Relaxed structures: P63mc AlN(11-20) on C2/c GdNbO4(010)

1 cell of AlN(11-20) on 1 of GdNbO4(010), with [0001] along [001]; the film is strained by +4.9% and −3.4% in the plane and −0.1% along its normal. The learned potential PET-MAD placed the film on the substrate, for up to three pairs of terminations. DFT then relaxed up to 6 Å on each side of the interface, with the rest of the substrate held and the rest of the film rigid, and the same atoms of each slab alone.

The interface (24 Al, 8 Gd, 24 N, 8 Nb and 32 O atoms), relaxed in r2SCAN+rVV10:
96
Lattice="5.095 0 0 0.3977 5.3099 0 0 0 53.76" pbc="T T F"
O 2.804 1.103 7.28
O 5.243 4.219 7.282
Nb 3.821 0.003 8.326
Gd 1.473 2.656 8.268
O 5.049 1.275 9.147
O 2.996 4.035 9.143
O 2.444 1.322 9.958
O 0.505 3.988 9.959
Nb 1.273 0.002 10.729
Gd 4.022 2.656 10.972
O 5.151 0.846 11.847
O 2.889 4.465 11.845
O 2.666 1.815 12.722
O 0.279 3.495 12.722
Gd 3.821 0 13.617
Nb 1.473 2.655 13.863
O 0.322 1.356 14.684
O 2.623 3.954 14.684
O 2.869 1.356 15.389
O 5.171 3.954 15.389
Nb 4.02 2.655 16.21
Gd 1.274 0 16.456
O 5.214 1.815 17.352
O 2.826 3.495 17.352
O 2.628 0.84 18.229
O 5.413 4.47 18.229
Gd 1.473 2.655 19.124
Nb 3.821 0 19.371
O 4.972 1.299 20.192
O 3.068 4.011 20.192
O 2.425 1.299 20.896
O 0.521 4.011 20.896
Nb 1.274 0 21.717
Gd 4.02 2.655 21.964
O 0.08 0.84 22.859
O 2.865 4.47 22.859
O 2.627 1.793 23.674
O 5.304 3.46 23.798
Gd 3.814 0.024 24.634
Nb 1.495 2.637 24.864
O 2.444 4.102 25.54
O 0.244 1.475 25.833
O 2.814 1.42 26.263
O 4.968 3.977 26.604
Gd 1.324 0.043 27.32
Nb 4.034 2.548 27.416
O 2.331 3.073 28.092
O 4.546 0.939 28.308
N 4.83 3.467 29.469
N 2.392 5.257 29.609
Al 1.625 3.536 29.676
Al 4.255 5.248 29.65
Al 1.425 0.849 31.112
N 4.606 0.81 31.143
N 2.206 2.588 31.137
Al 4.127 2.615 31.064
N 4.808 3.466 32.643
Al 1.635 3.507 32.68
N 2.389 5.256 32.678
Al 4.305 5.275 32.681
Al 1.429 0.849 34.221
N 4.606 0.814 34.225
N 2.193 2.6 34.221
Al 4.112 2.619 34.208
Al 1.628 3.502 35.767
N 4.804 3.47 35.768
N 2.389 5.255 35.768
Al 4.308 5.273 35.768
Al 1.429 0.847 37.317
N 4.606 0.815 37.317
N 2.19 2.6 37.317
Al 4.109 2.618 37.317
Al 1.628 3.502 38.866
N 4.804 3.47 38.866
N 2.389 5.255 38.866
Al 4.308 5.273 38.866
Al 1.429 0.847 40.415
N 4.606 0.815 40.415
N 2.19 2.6 40.415
Al 4.109 2.618 40.415
Al 1.626 3.504 41.959
N 4.805 3.47 41.962
N 2.392 5.253 41.959
Al 4.308 5.272 41.96
Al 1.435 0.85 43.492
N 4.608 0.807 43.509
N 2.183 2.609 43.51
Al 4.104 2.613 43.49
Al 1.629 3.518 45.097
N 4.804 3.465 45.07
N 2.415 5.246 45.058
Al 4.329 5.262 45.105
Al 1.358 1.012 46.403
Al 3.983 2.45 46.406
N 4.689 0.82 46.569
N 2.214 2.584 46.571

The strained slab of P63mc AlN(11-20) alone (24 Al and 24 N atoms), relaxed in r2SCAN+rVV10:
48
Lattice="5.095 0 0 0.3977 5.3099 0 0 0 30.24" pbc="T T F"
N 4.896 3.482 6.623
N 2.424 5.249 6.624
Al 1.57 3.672 6.794
Al 4.197 5.118 6.788
N 4.622 0.816 8.133
Al 1.447 0.871 8.105
N 2.231 2.601 8.146
Al 4.146 2.616 8.094
Al 1.65 3.514 9.71
N 4.821 3.468 9.693
N 2.398 5.272 9.695
Al 4.319 5.277 9.709
N 4.62 0.82 11.247
Al 1.444 0.856 11.245
N 2.208 2.606 11.25
Al 4.126 2.627 11.243
Al 1.643 3.509 12.796
N 4.819 3.478 12.796
N 2.404 5.263 12.796
Al 4.322 5.281 12.796
N 4.62 0.823 14.345
Al 1.444 0.854 14.345
N 2.205 2.607 14.345
Al 4.124 2.626 14.345
Al 1.643 3.509 15.894
N 4.819 3.478 15.894
N 2.404 5.263 15.894
Al 4.322 5.281 15.895
N 4.62 0.823 17.444
Al 1.444 0.854 17.443
N 2.205 2.607 17.444
Al 4.124 2.626 17.444
Al 1.641 3.512 18.987
N 4.82 3.477 18.99
N 2.407 5.261 18.988
Al 4.323 5.279 18.988
N 4.623 0.814 20.538
Al 1.449 0.857 20.52
N 2.198 2.617 20.538
Al 4.119 2.62 20.518
Al 1.644 3.525 22.125
N 4.819 3.472 22.098
N 2.43 5.254 22.086
Al 4.345 5.269 22.134
Al 1.373 1.019 23.431
Al 3.998 2.458 23.434
N 4.704 0.828 23.598
N 2.229 2.592 23.599
